Relaxed crystal structures

CaSi3 (I4/mmm), relaxed in r2SCAN:
{"group": "I4/mmm", "cell": {"a": 7.214, "c": 11.398}, "sites": [["Ca", "4d", 0, 0.5, 0.25], ["Ca", "4e", 0, 0, 0.177], ["Si", "8i", 0.3353, 0, 0], ["Si", "16m", 0.188, 0.188, 0.3959]]}

K2CaSi4 (R3m), relaxed in r2SCAN:
{"group": "R3m", "cell": {"a": 6.251, "c": 16.974}, "sites": [["K", "3a", 0, 0, 0.795], ["K", "3a", 0, 0, 0.4964], ["Ca", "3a", 0, 0, 0.276], ["Si", "3a", 0, 0, 0.0965], ["Si", "9b", 0.8719, 0.1281, 0.9809]]}

Cs2CaSi4 (Cmcm), relaxed in r2SCAN:
{"group": "Cmcm", "cell": {"a": 7.986, "b": 12.949, "c": 10.293}, "sites": [["Ca", "4a", 0, 0, 0], ["Cs", "4b", 0, 0.5, 0], ["Cs", "4c", 0, 0.7595, 0.25], ["Si", "8g", 0.1533, 0.0646, 0.25], ["Si", "8f", 0, 0.2003, 0.1364]]}

K2CaSi4 (P21/m), no spin, relaxed in r2SCAN:
{"group": "P2_1/m", "cell": {"a": 6.344, "b": 6.237, "c": 9.902, "beta": 92.02}, "sites": [["K", "2e", 0.1139, 0.25, 0.2414], ["K", "2e", 0.6841, 0.25, 0.9963], ["Ca", "2e", 0.6925, 0.25, 0.5132], ["Si", "2e", 0.1445, 0.25, 0.8276], ["Si", "2e", 0.173, 0.25, 0.5842], ["Si", "4f", 0.4209, 0.0556, 0.7257]]}

Rb2CaSi4 (P21/m), relaxed in r2SCAN:
{"group": "P2_1/m", "cell": {"a": 6.483, "b": 6.332, "c": 10.212, "beta": 91.13}, "sites": [["Rb", "2e", 0.1082, 0.25, 0.2465], ["Rb", "2e", 0.6836, 0.25, 0.9931], ["Ca", "2e", 0.6898, 0.25, 0.5093], ["Si", "2e", 0.163, 0.25, 0.8303], ["Si", "2e", 0.1582, 0.25, 0.5932], ["Si", "4f", 0.4182, 0.0587, 0.7154]]}

CsKCaSi4 (P21/m), relaxed in r2SCAN:
{"group": "P2_1/m", "cell": {"a": 6.565, "b": 6.397, "c": 9.97, "beta": 90.19}, "sites": [["Cs", "2e", 0.1072, 0.25, 0.2355], ["K", "2e", 0.6798, 0.25, 0.9888], ["Ca", "2e", 0.6885, 0.25, 0.5074], ["Si", "2e", 0.171, 0.25, 0.8479], ["Si", "2e", 0.1465, 0.25, 0.6065], ["Si", "4f", 0.4132, 0.0603, 0.7189]]}

Cs2CaSi4 (P21/m), relaxed in r2SCAN:
{"group": "P2_1/m", "cell": {"a": 6.666, "b": 6.471, "c": 10.489, "beta": 90.05}, "sites": [["Cs", "2e", 0.1111, 0.25, 0.2475], ["Cs", "2e", 0.6807, 0.25, 0.9882], ["Ca", "2e", 0.69, 0.25, 0.507], ["Si", "2e", 0.1755, 0.25, 0.8301], ["Si", "2e", 0.1394, 0.25, 0.601], ["Si", "4f", 0.4075, 0.0629, 0.7033]]}

CsRbCaSi4 (P21/m), relaxed in r2SCAN:
{"group": "P2_1/m", "cell": {"a": 6.627, "b": 6.439, "c": 10.166, "beta": 90.02}, "sites": [["Cs", "2e", 0.1102, 0.25, 0.2404], ["Rb", "2e", 0.6825, 0.25, 0.988], ["Ca", "2e", 0.69, 0.25, 0.507], ["Si", "2e", 0.1757, 0.25, 0.8428], ["Si", "2e", 0.14, 0.25, 0.6065], ["Si", "4f", 0.4094, 0.0618, 0.7112]]}
